Relaxed structures from a DFT study of these cases:
- the reaction O-H* + Hf(MeCp)2Me(OMe) → O-Hf(MeCp)2Me* + MeOH (Hf(MeCp)2Me(OMe) = methoxo(methyl)bis(methylcyclopentadienyl)hafnium) at a full inhibitor layer of bis(dimethylamino)dimethylsilane (bound by SiMe2(NMe2)2 + H* → SiC4H12N* + C2H7N; 2.1 per nm²), less one molecule per cell, on amorphous SiO2 with 4.1 OH per nm²
- the reaction O-H* + Hf(MeCp)2Me(OMe) → O-Hf(MeCp)2(OMe)* + CH4 (Hf(MeCp)2Me(OMe) = methoxo(methyl)bis(methylcyclopentadienyl)hafnium) at a full inhibitor layer of bis(dimethylamino)dimethylsilane (bound by SiMe2(NMe2)2 + H* → SiC4H12N* + C2H7N; 2.1 per nm²), less one molecule per cell, on amorphous SiO2 with 4.1 OH per nm²
- methoxo(methyl)bis(methylcyclopentadienyl)hafnium adsorbed on a full inhibitor layer of bis(dimethylamino)dimethylsilane (bound by SiMe2(NMe2)2 + H* → SiC4H12N* + C2H7N; 2.1 per nm²), less one molecule per cell, on amorphous SiO2 with 4.1 OH per nm²
- the reaction O-[C4H12NSi]* + Hf(MeCp)2Me(OMe) → O-Hf(MeCp)2(OMe)* + [C4H12NSi]Me (Hf(MeCp)2Me(OMe) = methoxo(methyl)bis(methylcyclopentadienyl)hafnium) at a full inhibitor layer of bis(dimethylamino)dimethylsilane (bound by SiMe2(NMe2)2 + H* → SiC4H12N* + C2H7N; 2.1 per nm²), less one molecule per cell, on amorphous SiO2 with 4.1 OH per nm²
- the reaction O-H* + Hf(MeCp)2Me(OMe) → O-Hf(MeCp)2Me* + MeOH (Hf(MeCp)2Me(OMe) = methoxo(methyl)bis(methylcyclopentadienyl)hafnium) at a full inhibitor layer of bis(dimethylamino)dimethylsilane (bound by SiMe2(NMe2)2 + H* → SiC4H12N* + C2H7N; 2.1 per nm²) on amorphous SiO2 with 4.1 OH per nm²
- the reaction O-[C4H12NSi]* + Hf(MeCp)2Me(OMe) → O-Hf(MeCp)2(OMe)* + [C4H12NSi]Me (Hf(MeCp)2Me(OMe) = methoxo(methyl)bis(methylcyclopentadienyl)hafnium) at a full inhibitor layer of bis(dimethylamino)dimethylsilane (bound by SiMe2(NMe2)2 + H* → SiC4H12N* + C2H7N; 2.1 per nm²) on amorphous SiO2 with 4.1 OH per nm²
- the reaction O-H* + Hf(MeCp)2Me(OMe) → O-Hf(MeCp)2(OMe)* + CH4 (Hf(MeCp)2Me(OMe) = methoxo(methyl)bis(methylcyclopentadienyl)hafnium) at a full inhibitor layer of bis(dimethylamino)dimethylsilane (bound by SiMe2(NMe2)2 + H* → SiC4H12N* + C2H7N; 2.1 per nm²) on amorphous SiO2 with 4.1 OH per nm²
- methoxo(methyl)bis(methylcyclopentadienyl)hafnium adsorbed on a full inhibitor layer of bis(dimethylamino)dimethylsilane (bound by SiMe2(NMe2)2 + H* → SiC4H12N* + C2H7N; 2.1 per nm²) on amorphous SiO2 with 4.1 OH per nm²

They can include metastable forms and reference structures, such as a clean host or a free molecule. Learned potentials proposed many of the starting structures, and made any amorphous part.

A slab (C8H34N2O60Si31), relaxed in r2SCAN+rVV10 with the first 34 atoms held:
135
Lattice="12.0481 0 0 -0.1842 12.0409 0 0 0 27.5" pbc="T T F"
H 6.495 8.504 6
H 1.397 2.37 6.221
H 5.891 4.253 6.189
H 11.44 11.547 6.235
O 0.269 11.591 6.618
O 0.771 2.226 6.933
O 8.161 3.645 7.092
H 10.633 4.226 7.212
Si 6.606 3.958 7.436
Si 6.571 8.685 7.449
Si 0.771 0.764 7.654
O 7.192 10.182 7.743
H 2.94 4.14 7.884
Si 9.444 3.98 8.027
O 5.941 2.668 8.148
O 7.549 7.546 8.092
O 5.076 8.57 8.086
O 2.237 0.405 8.21
O 6.488 5.182 8.481
O 9.145 0.083 8.704
O 11.695 0.874 8.784
O 9.067 5.368 8.81
O 3.884 10.753 8.875
O 9.703 2.679 8.951
Si 7.654 6.183 8.968
Si 7.948 10.878 9
Si 3.326 0.06 9.347
Si 10.2 1.178 9.301
Si 4.285 9.267 9.312
O 8.806 9.659 9.647
O 2.968 8.441 9.835
O 6.863 11.426 10.101
O 5.329 9.28 10.562
O 2.308 11.819 10.685
Si 3.022 4.295 9.33
O 3.016 5.89 9.47
O 4.473 1.163 9.66
Si 5.367 2.512 9.663
O 4.391 3.746 9.991
O 1.814 3.583 10.145
O 7.315 6.456 10.523
Si 2.85 7.024 10.577
O 6.556 2.619 10.775
O 10.342 1.078 10.899
Si 9.188 9.484 11.222
O 1.402 6.797 11.278
O 11.738 3.262 11.53
O 10.657 10.035 11.523
O 4.13 7.036 11.587
Si 1.308 3.308 11.661
O 9.01 7.969 11.732
Si 7.089 11.489 11.708
O 9.06 3.161 11.834
Si 10.484 2.326 11.917
Si 4.968 8.403 11.92
O 7.971 0.853 12.036
Si 7.599 2.415 11.998
Si 7.665 7.091 11.962
Si 2.004 0.281 12.141
O 8.142 10.344 12.109
O 1.962 1.919 12.218
O 0.318 11.811 12.363
O 6.406 7.97 12.515
O 1.7 4.579 12.625
Si 1.168 6.123 12.74
O 5.844 11.357 12.729
Si 11.403 10.617 12.837
O 3.989 9.262 12.869
O 7.973 5.974 13.065
O 11.709 6.121 13.347
O 2.746 11.612 13.267
O 10.764 1.819 13.403
O 0.221 9.357 13.366
O 7.06 2.775 13.477
H 9.301 3.866 13.577
O 1.934 7.179 13.727
O 10.348 11.264 13.906
Si 3.368 10.28 13.969
Si 1.138 8.472 14.368
H 7.967 10.352 14.387
Si 5.948 11.322 14.387
Si 10.312 0.739 14.531
O 9.299 4.223 14.476
Si 8.582 5.677 14.535
O 8.753 1.077 14.823
Si 7.361 1.922 14.865
Si 11.312 6.458 14.916
O 9.725 6.766 14.946
O 2.279 9.489 14.887
O 7.137 10.341 14.874
O 4.559 10.724 14.947
O 6.221 0.779 14.953
H 1.493 2.836 15.063
H 5.427 7.953 15.14
H 4.582 6.407 15.188
H 2.536 4.234 15.335
O 0.097 7.785 15.41
O 7.441 5.635 15.66
O 11.235 0.851 15.827
C 1.917 3.484 15.834
C 5.063 7.168 15.807
O 11.689 5.226 15.86
H 7.293 3.818 16.043
O 7.194 2.86 16.154
H 11.332 1.731 16.302
H 2.582 2.876 16.451
H 4.308 7.617 16.456
H 7.873 8.534 16.634
Si 0.569 4.282 16.822
Si 6.51 6.505 16.758
H 9.75 4.015 17.027
H 4.113 5.046 17.165
N 11.558 3.017 17.422
C 7.6 7.842 17.433
H 5.035 3.589 17.579
C 10.197 3.399 17.805
H 1.819 6.162 17.823
H 9.579 2.503 17.914
C 4.808 4.618 17.887
H 8.525 7.456 17.864
N 6.006 5.429 17.985
H 1.13 1.881 18.16
C 1.202 5.347 18.207
H 7.078 8.416 18.201
C 0.12 2.169 18.453
H 11.584 1.253 18.568
H 7.25 3.885 18.731
H 10.172 3.947 18.758
H 0.37 5.796 18.755
H 4.298 4.577 18.857
H 1.807 4.781 18.918
C 6.939 4.912 18.968
H 7.832 5.536 19.018
H 0.166 2.673 19.428
H 6.483 4.902 19.966

A slab (C22H54HfN2O61Si31), relaxed in r2SCAN+rVV10 with the first 34 atoms held:
171
Lattice="12.0481 0 0 -0.1842 12.0409 0 0 0 30" pbc="T T F"
H 6.495 8.504 6
H 1.397 2.37 6.221
H 5.891 4.253 6.189
H 11.44 11.547 6.236
O 0.269 11.591 6.618
O 0.771 2.226 6.933
O 8.161 3.645 7.092
H 10.633 4.226 7.212
Si 6.606 3.958 7.436
Si 6.571 8.685 7.449
Si 0.771 0.764 7.654
O 7.192 10.182 7.744
H 2.94 4.14 7.884
Si 9.444 3.98 8.027
O 5.941 2.668 8.148
O 7.549 7.546 8.092
O 5.076 8.57 8.086
O 2.237 0.405 8.21
O 6.488 5.182 8.481
O 9.145 0.083 8.704
O 11.695 0.874 8.784
O 9.067 5.368 8.81
O 3.884 10.753 8.875
O 9.703 2.679 8.951
Si 7.654 6.183 8.968
Si 7.948 10.878 9.001
Si 3.326 0.06 9.346
Si 10.2 1.178 9.301
Si 4.285 9.267 9.312
O 8.806 9.659 9.647
O 2.968 8.441 9.835
O 6.863 11.426 10.101
O 5.329 9.28 10.562
O 2.308 11.819 10.685
Si 3.021 4.3 9.335
O 3.02 5.895 9.472
O 4.475 1.163 9.664
Si 5.371 2.513 9.665
O 4.39 3.744 9.994
O 1.81 3.612 10.166
O 7.309 6.468 10.516
Si 2.845 7.025 10.583
O 6.575 2.634 10.764
O 10.341 1.071 10.903
Si 9.185 9.486 11.221
O 1.402 6.791 11.291
O 10.657 10.051 11.481
O 11.755 3.221 11.569
O 4.126 7.038 11.593
Si 1.32 3.314 11.685
O 9.013 7.97 11.738
Si 7.091 11.488 11.708
O 9.093 3.144 11.867
Si 4.969 8.404 11.918
O 7.968 0.855 12.026
Si 10.503 2.286 11.962
Si 7.619 2.421 11.987
Si 7.665 7.092 11.957
Si 2.009 0.305 12.131
O 8.142 10.344 12.105
O 2.017 1.939 12.222
O 0.3 11.889 12.323
O 6.404 7.966 12.517
O 1.675 4.584 12.662
O 5.842 11.366 12.727
Si 1.137 6.124 12.754
Si 11.422 10.653 12.77
O 3.989 9.266 12.862
O 7.947 5.94 13.033
O 0.34 9.427 13.208
O 11.663 6.152 13.335
O 2.73 11.617 13.261
O 10.781 1.788 13.461
O 7.067 2.786 13.461
H 9.371 3.874 13.67
O 1.902 7.177 13.747
H 4.874 5.393 13.779
O 10.373 11.239 13.875
Si 3.368 10.291 13.952
Si 1.131 8.523 14.291
Si 5.941 11.344 14.385
Si 8.521 5.695 14.528
Si 10.309 0.689 14.572
O 9.284 4.258 14.552
H 4.913 3.92 14.745
H 8.035 10.561 14.678
O 8.726 1.029 14.78
Si 7.361 1.917 14.834
C 4.698 4.989 14.78
O 6.187 0.811 14.939
Si 11.234 6.584 14.874
O 9.635 6.829 14.898
O 2.284 9.494 14.87
O 7.119 10.378 14.905
O 4.552 10.741 14.934
H 3.634 5.117 14.994
H 5.861 8.153 15.037
O -0.033 7.971 15.276
O 7.364 5.667 15.635
H 1.64 0.574 15.743
O 11.095 0.755 15.949
O 11.698 5.468 15.92
Si 5.739 5.9 16.018
C 5.452 7.725 15.953
H 4.381 7.944 15.986
O 7.198 2.845 16.131
H 7.468 3.772 16.084
H 1.993 3.577 16.492
H 2.46 6.54 16.494
H 0.404 9.932 16.454
H 2.859 11.812 16.46
C 2.158 0.369 16.683
H 5.919 8.262 16.78
H 8.507 8.874 16.766
H 0.448 2.879 16.968
H 2.493 1.317 17.097
H 9.585 2.805 17.136
H 4.394 3.585 17.055
C 1.207 3.612 17.252
Si 0.496 5.324 17.329
O 9.39 10.655 17.274
H 9.674 5.467 17.436
C 1.894 6.552 17.43
C 0.446 10.446 17.396
N 5.498 5.287 17.593
H 1.545 7.572 17.604
C 8.54 9.597 17.588
C 1.099 11.679 17.643
H 7.8 0.888 17.711
Hf 10.791 0.011 17.823
H 7.518 9.957 17.762
C 4.876 4.024 17.928
C 9.571 2.191 18.024
H 1.656 3.301 18.199
H 2.606 6.293 18.218
C 8.636 1.184 18.323
H 5.609 3.297 18.301
H 6.672 6.818 18.431
C 9.976 5.631 18.47
H 8.88 9.073 18.492
N 11.417 5.596 18.596
C 11.862 10.017 18.582
H 4.112 4.166 18.705
C 6.199 5.876 18.716
H 11.278 9.115 18.692
H 9.573 6.604 18.787
C 0.813 12.036 18.98
C 10.54 2.212 19.061
H 11.372 2.897 19.13
H 9.5 4.857 19.086
H 6.984 5.209 19.096
C 9.027 0.579 19.547
H 1.351 0.887 19.477
H 5.51 6.085 19.547
C 0.024 11.004 19.564
C 10.177 1.245 20.031
H 0.91 5.73 20.018
C 11.868 5.763 19.959
H 8.325 11.815 20.049
H 7.888 3.101 20.337
H 11.545 6.728 20.375
H 11.472 4.974 20.616
H 11.724 10.967 20.583
C 10.783 1.101 21.386
H 11.871 1.182 21.368
C 7.783 3.477 21.354
H 6.834 4 21.458
H 8.599 4.163 21.574
H 10.513 0.152 21.852
H 10.41 1.899 22.035
H 7.813 2.64 22.049

A slab (C21H50HfN2O61Si31), relaxed in r2SCAN+rVV10 with the first 34 atoms held:
166
Lattice="12.0481 0 0 -0.1842 12.0409 0 0 0 30" pbc="T T F"
H 6.495 8.504 6
H 1.397 2.37 6.221
H 5.891 4.253 6.189
H 11.44 11.547 6.236
O 0.269 11.591 6.618
O 0.771 2.226 6.933
O 8.161 3.645 7.092
H 10.633 4.226 7.212
Si 6.606 3.958 7.436
Si 6.571 8.685 7.449
Si 0.771 0.764 7.654
O 7.192 10.182 7.744
H 2.94 4.14 7.884
Si 9.444 3.98 8.027
O 5.941 2.668 8.148
O 7.549 7.546 8.092
O 5.076 8.57 8.086
O 2.237 0.405 8.21
O 6.488 5.182 8.481
O 9.145 0.083 8.704
O 11.695 0.874 8.784
O 9.067 5.368 8.81
O 3.884 10.753 8.875
O 9.703 2.679 8.951
Si 7.654 6.183 8.968
Si 7.948 10.878 9.001
Si 3.326 0.06 9.346
Si 10.2 1.178 9.301
Si 4.285 9.267 9.312
O 8.806 9.659 9.647
O 2.968 8.441 9.835
O 6.863 11.426 10.101
O 5.329 9.28 10.562
O 2.308 11.819 10.685
Si 3.023 4.298 9.335
O 3.026 5.894 9.47
O 4.477 1.162 9.664
Si 5.373 2.512 9.666
O 4.391 3.741 9.995
O 1.81 3.613 10.168
O 7.308 6.47 10.516
Si 2.848 7.024 10.58
O 6.579 2.632 10.763
O 10.341 1.07 10.904
Si 9.181 9.486 11.222
O 1.405 6.788 11.286
O 10.65 10.054 11.485
O 11.757 3.215 11.576
O 4.129 7.038 11.591
Si 1.322 3.312 11.687
O 9.007 7.972 11.745
Si 7.085 11.492 11.705
O 9.096 3.139 11.879
Si 4.969 8.404 11.919
O 7.97 0.853 12.027
Si 10.506 2.278 11.971
Si 7.619 2.42 11.99
Si 7.661 7.089 11.959
Si 2.009 0.305 12.131
O 8.133 10.342 12.112
O 2.022 1.938 12.224
O 0.299 11.891 12.321
O 6.403 7.967 12.522
O 1.678 4.582 12.664
O 5.83 11.373 12.715
Si 1.14 6.123 12.75
Si 11.422 10.656 12.771
O 3.99 9.265 12.866
O 7.941 5.934 13.031
O 0.341 9.429 13.203
O 11.666 6.151 13.328
O 2.728 11.614 13.26
O 10.788 1.775 13.466
O 7.057 2.781 13.46
H 9.371 3.868 13.674
O 1.903 7.179 13.741
H 4.866 5.573 13.762
O 10.374 11.232 13.882
Si 3.366 10.29 13.955
Si 1.132 8.524 14.285
H 7.958 10.376 14.369
Si 5.935 11.344 14.374
Si 8.52 5.692 14.526
Si 10.305 0.683 14.585
H 4.944 4.026 14.6
O 9.283 4.256 14.554
C 4.704 5.083 14.726
O 8.728 1.043 14.781
Si 7.356 1.915 14.836
O 6.187 0.803 14.941
Si 11.233 6.585 14.865
O 9.635 6.83 14.881
O 2.28 9.495 14.873
O 7.13 10.381 14.861
O 4.549 10.743 14.935
H 3.639 5.169 14.952
H 5.921 8.225 15.245
O -0.033 7.972 15.268
O 7.369 5.673 15.639
H 1.588 0.519 15.657
H 9.614 9.39 15.748
O 11.687 5.474 15.918
O 11.095 0.744 15.96
Si 5.745 5.892 16.032
O 7.186 2.844 16.128
H 7.456 3.771 16.089
C 5.489 7.722 16.112
H 4.422 7.959 16.148
H 2.455 6.527 16.427
H 2.833 11.802 16.377
H 1.92 3.559 16.451
C 2.136 0.367 16.591
H 0.434 9.878 16.584
C 9.366 9.369 16.814
H 2.482 1.336 16.942
H 4.243 3.605 16.889
H 8.359 8.954 16.919
H 0.381 2.891 16.981
H 5.949 8.171 16.996
H 9.608 2.829 17.113
C 1.163 3.608 17.24
Si 0.498 5.338 17.321
H 10.08 8.689 17.295
C 1.927 6.532 17.386
O 9.421 10.653 17.364
N 5.502 5.147 17.548
H 9.677 5.507 17.479
C 0.478 10.471 17.48
H 1.607 7.556 17.59
C 1.115 11.729 17.618
H 7.842 0.884 17.678
C 4.772 3.921 17.786
Hf 10.813 0.047 17.864
C 9.582 2.231 18.011
H 5.443 3.104 18.08
H 2.667 6.247 18.14
H 1.64 3.289 18.17
C 8.654 1.211 18.305
C 10.003 5.687 18.504
H 6.851 6.467 18.478
H 4.032 4.061 18.587
N 11.447 5.677 18.596
C 6.284 5.56 18.697
C -0.108 10.122 18.717
H 9.597 6.66 18.818
C 1.047 0.138 18.935
H 11.382 9.22 18.923
H 7.001 4.78 18.99
C 10.519 2.288 19.072
H 11.345 2.98 19.148
H 9.552 4.915 19.14
H 1.402 1.068 19.356
C 9.02 0.64 19.55
H 5.641 5.765 19.563
C 0.117 11.178 19.618
C 11.927 5.879 19.945
C 10.153 1.327 20.046
H 0.97 5.862 19.979
H 8.324 11.869 20.047
H 11.599 6.849 20.346
H 11.555 5.101 20.629
H 11.85 11.206 20.647
C 10.737 1.21 21.414
H 11.82 1.354 21.414
H 10.517 0.243 21.87
H 10.31 1.978 22.065

A slab (C22H54HfN2O61Si31), relaxed in r2SCAN+rVV10 with the first 34 atoms held:
171
Lattice="12.0481 0 0 -0.1842 12.0409 0 0 0 30" pbc="T T F"
H 6.495 8.504 6
H 1.397 2.37 6.221
H 5.891 4.253 6.189
H 11.44 11.547 6.235
O 0.269 11.591 6.618
O 0.771 2.226 6.933
O 8.161 3.645 7.092
H 10.633 4.226 7.212
Si 6.606 3.958 7.436
Si 6.571 8.685 7.449
Si 0.771 0.764 7.654
O 7.192 10.182 7.744
H 2.94 4.14 7.884
Si 9.444 3.98 8.027
O 5.941 2.668 8.148
O 7.549 7.546 8.092
O 5.076 8.57 8.086
O 2.237 0.405 8.21
O 6.488 5.182 8.481
O 9.145 0.083 8.704
O 11.695 0.874 8.784
O 9.067 5.368 8.81
O 3.884 10.753 8.875
O 9.703 2.679 8.951
Si 7.654 6.183 8.968
Si 7.948 10.878 9.001
Si 3.326 0.06 9.346
Si 10.2 1.178 9.301
Si 4.285 9.267 9.312
O 8.806 9.659 9.647
O 2.968 8.441 9.835
O 6.863 11.426 10.101
O 5.329 9.28 10.562
O 2.308 11.819 10.685
Si 3.008 4.305 9.337
O 2.992 5.899 9.498
O 4.475 1.167 9.667
Si 5.366 2.522 9.667
O 4.38 3.751 9.987
O 1.8 3.607 10.165
O 7.33 6.456 10.526
Si 2.833 7.035 10.607
O 6.558 2.669 10.78
O 10.346 1.074 10.899
Si 9.193 9.49 11.219
O 1.401 6.799 11.344
O 10.674 10.037 11.461
O 11.751 3.237 11.58
O 4.121 7.05 11.611
Si 1.318 3.316 11.687
O 9.016 7.979 11.748
Si 7.098 11.504 11.703
O 9.093 3.156 11.873
Si 4.971 8.416 11.923
O 7.969 0.878 11.977
Si 10.502 2.288 11.957
Si 7.614 2.439 11.992
Si 7.67 7.095 11.966
Si 2.017 0.31 12.131
O 8.162 10.367 12.111
O 2.015 1.941 12.221
O 0.313 11.877 12.309
O 6.417 7.988 12.499
O 1.698 4.575 12.671
Si 11.464 10.62 12.745
O 5.857 11.389 12.73
Si 1.16 6.111 12.808
O 4 9.299 12.855
O 7.946 5.973 13.079
O 0.399 9.395 13.146
O 2.738 11.637 13.268
O 10.79 1.749 13.434
O 7.077 2.768 13.487
O 11.713 6.102 13.46
H 9.421 3.92 13.611
O 1.93 7.167 13.791
O 10.439 11.176 13.882
Si 3.377 10.309 13.959
Si 1.159 8.532 14.286
H 7.916 10.278 14.32
Si 5.943 11.33 14.387
Si 10.321 0.637 14.535
O 9.391 4.293 14.503
Si 8.574 5.696 14.548
H 4.756 6.915 14.538
O 8.714 0.904 14.643
H 4.511 4.616 14.694
Si 7.415 1.855 14.824
O 7.112 10.314 14.849
O 9.658 6.856 14.933
O 2.3 9.503 14.866
O 4.551 10.755 14.948
O 6.215 0.782 14.983
Si 11.26 6.624 14.965
H 5.947 8.107 15.091
O -0.027 8.047 15.277
C 5.231 7.352 15.419
H 4.645 3.049 15.505
H 1.02 11.742 15.514
C 4.336 4.094 15.637
O 7.451 5.579 15.687
H 3.251 4.094 15.819
O 11.012 0.815 15.93
H 4.454 7.861 15.993
H 7.45 3.715 16.059
O 7.485 2.75 16.155
O 11.706 5.635 16.154
H 2.567 6.436 16.433
H 10.284 9.68 16.391
Si 6.057 6.085 16.482
H 8.326 11.517 16.598
C 1.182 11.739 16.578
N 5.06 4.721 16.729
H 10.122 2.252 16.777
H 1.889 1.822 16.969
H 0.731 9.649 17.154
C 2.074 6.787 17.344
H 1.964 7.87 17.278
C 9.946 10.161 17.298
C 1.696 0.834 17.357
C 1.023 10.646 17.439
C 8.912 11.121 17.41
Si 0.478 5.856 17.581
O 10.257 2.207 17.737
H 1.867 3.849 17.72
H 9.651 4.168 17.744
H 9.669 6.468 17.652
H 5.389 2.938 17.811
Hf 11.352 0.147 17.948
H 7.205 7.695 17.913
H 0.187 3.414 18.024
C 4.992 3.952 17.956
C 6.61 6.797 18.102
C 0.944 4.176 18.202
H 2.764 6.567 18.164
H 3.956 3.858 18.306
C 9.648 3.307 18.409
H 7.544 1.04 18.51
C 10.441 9.925 18.606
C 1.804 0.429 18.708
H 8.621 3.07 18.691
H 5.566 4.433 18.748
H 7.228 6.107 18.679
C 10.046 6.65 18.659
N 11.494 6.726 18.662
H 5.756 7.089 18.719
C 1.259 11.104 18.763
C 8.773 11.494 18.758
H 11.225 9.228 18.853
H 9.616 7.596 19.003
C 7.917 0.378 19.293
H 10.236 3.529 19.297
H 1.141 4.221 19.277
H 9.666 5.858 19.323
C 9.736 10.757 19.498
H 2.174 2.287 19.721
H 1.218 10.506 19.663
H 6.881 11.846 19.673
C 2.372 1.222 19.833
H 3.458 1.089 19.851
C 11.349 1.177 19.996
H 11.92 2.111 19.991
C -0.031 6.939 20.002
H 1.053 7.076 19.978
H 8.29 0.986 20.118
H 10.338 1.422 20.332
H 11.578 7.839 20.45
H 9.898 10.832 20.562
H 11.794 6.099 20.679
H 11.791 0.542 20.77
H 1.981 0.899 20.797

A slab (C21H50HfN2O60Si31), relaxed in r2SCAN+rVV10 with the first 34 atoms held:
165
Lattice="12.0481 0 0 -0.1842 12.0409 0 0 0 30" pbc="T T F"
H 6.495 8.504 6
H 1.397 2.37 6.221
H 5.891 4.253 6.189
H 11.44 11.547 6.235
O 0.269 11.591 6.618
O 0.771 2.226 6.933
O 8.161 3.645 7.092
H 10.633 4.226 7.212
Si 6.606 3.958 7.436
Si 6.571 8.685 7.449
Si 0.771 0.764 7.654
O 7.192 10.182 7.744
H 2.94 4.14 7.884
Si 9.444 3.98 8.027
O 5.941 2.668 8.148
O 7.549 7.546 8.092
O 5.076 8.57 8.086
O 2.237 0.405 8.21
O 6.488 5.182 8.481
O 9.145 0.083 8.704
O 11.695 0.874 8.784
O 9.067 5.368 8.81
O 3.884 10.753 8.875
O 9.703 2.679 8.951
Si 7.654 6.183 8.968
Si 7.948 10.878 9.001
Si 3.326 0.06 9.346
Si 10.2 1.178 9.301
Si 4.285 9.267 9.312
O 8.806 9.659 9.647
O 2.968 8.441 9.835
O 6.863 11.426 10.101
O 5.329 9.28 10.562
O 2.308 11.819 10.685
Si 3.021 4.297 9.338
O 3.047 5.893 9.474
O 4.483 1.157 9.665
Si 5.377 2.509 9.671
O 4.384 3.73 10
O 1.799 3.627 10.173
O 7.316 6.459 10.522
Si 2.857 7.024 10.581
O 6.572 2.632 10.788
O 10.336 1.062 10.904
Si 9.18 9.474 11.216
O 1.412 6.788 11.275
O 10.66 10.027 11.44
O 11.745 3.197 11.598
O 4.127 7.045 11.605
Si 1.308 3.316 11.691
Si 7.081 11.491 11.702
O 9.006 7.966 11.753
O 9.098 3.118 11.918
Si 4.964 8.416 11.922
O 7.975 0.844 12.019
Si 10.507 2.246 11.999
Si 7.614 2.407 12.017
Si 7.654 7.088 11.966
Si 2 0.311 12.125
O 8.13 10.335 12.109
O 2.017 1.944 12.221
O 0.29 11.886 12.281
O 6.408 7.994 12.505
O 1.651 4.588 12.668
Si 1.122 6.132 12.736
Si 11.448 10.622 12.716
O 5.816 11.392 12.703
O 3.977 9.291 12.85
O 7.91 5.959 13.071
O 0.391 9.409 13.127
O 11.632 6.215 13.26
O 2.697 11.627 13.273
O 10.807 1.711 13.486
O 7.063 2.737 13.503
H 9.335 3.894 13.608
O 1.891 7.164 13.748
O 10.395 11.156 13.834
Si 3.344 10.297 13.952
H 7.758 10.12 14.084
Si 1.127 8.524 14.263
H 4.648 4.734 14.403
Si 5.913 11.32 14.361
O 9.31 4.263 14.503
Si 8.527 5.683 14.549
H 4.72 7.057 14.537
Si 10.309 0.582 14.566
O 8.737 0.94 14.734
Si 11.238 6.601 14.821
O 7.094 10.296 14.762
Si 7.405 1.855 14.864
O 9.64 6.822 14.915
O 2.265 9.494 14.866
O 4.516 10.764 14.936
O 6.226 0.749 14.992
H 4.59 3.133 15.146
O -0.065 8.013 15.235
H 5.933 8.196 15.16
H 3.223 4.245 15.327
C 4.32 4.187 15.29
C 5.203 7.435 15.441
O 7.4 5.615 15.683
O 11.819 5.464 15.78
H 9.484 9.686 15.804
O 11.038 0.541 15.98
H 4.429 7.922 16.041
H 7.44 3.713 16.092
O 7.37 2.753 16.189
H 1.563 11.739 16.157
Si 5.967 6.075 16.431
N 4.93 4.722 16.494
H 2.666 6.196 16.558
H 1.635 3.277 16.741
C 9.351 9.937 16.845
H 7.9 11.629 16.802
H 0.804 9.322 17.071
H -0.023 2.975 17.247
C 1.318 11.488 17.177
Si 0.467 5.381 17.277
C 0.86 3.584 17.448
H 9.801 4.93 17.403
C 2.01 6.407 17.407
H 1.819 7.481 17.431
C 8.526 10.963 17.372
H 5.06 2.874 17.5
C 4.693 3.895 17.66
C 0.901 10.223 17.651
H 10.682 8.469 17.848
Hf 10.928 11.618 17.765
H 3.622 3.841 17.891
C 9.993 9.299 17.925
C 6.42 6.638 18.139
H 7.085 7.503 18.064
H 1.693 1.396 18.207
C 1.457 0.348 18.256
H 2.577 6.149 18.306
C 10.001 5.408 18.364
N 11.343 5.971 18.386
H 1.211 3.363 18.459
H 5.201 4.303 18.534
H 9.256 6.198 18.509
H 9.645 1.777 18.591
H 6.938 5.869 18.714
H 5.534 6.945 18.698
C 8.636 10.952 18.78
C 10.533 1.322 19.049
C 0.637 10.352 19.041
H 11.315 2.084 19.08
H 9.859 4.651 19.149
C 9.572 9.943 19.116
H 7.734 0.679 19.33
C 0.86 11.69 19.421
C 11.69 6.518 19.68
H 0.631 6.977 19.652
H 0.315 9.558 19.697
C 7.795 11.735 19.728
H 6.854 11.206 19.904
H 10.967 7.289 19.975
H 10.275 1.085 20.084
H 9.875 9.688 20.123
H 11.689 5.755 20.474
H 8.286 11.867 20.693
C 0.974 0.204 20.804
H 0.697 1.259 20.797
H 1.947 0.12 21.298
H 0.062 11.708 21.414
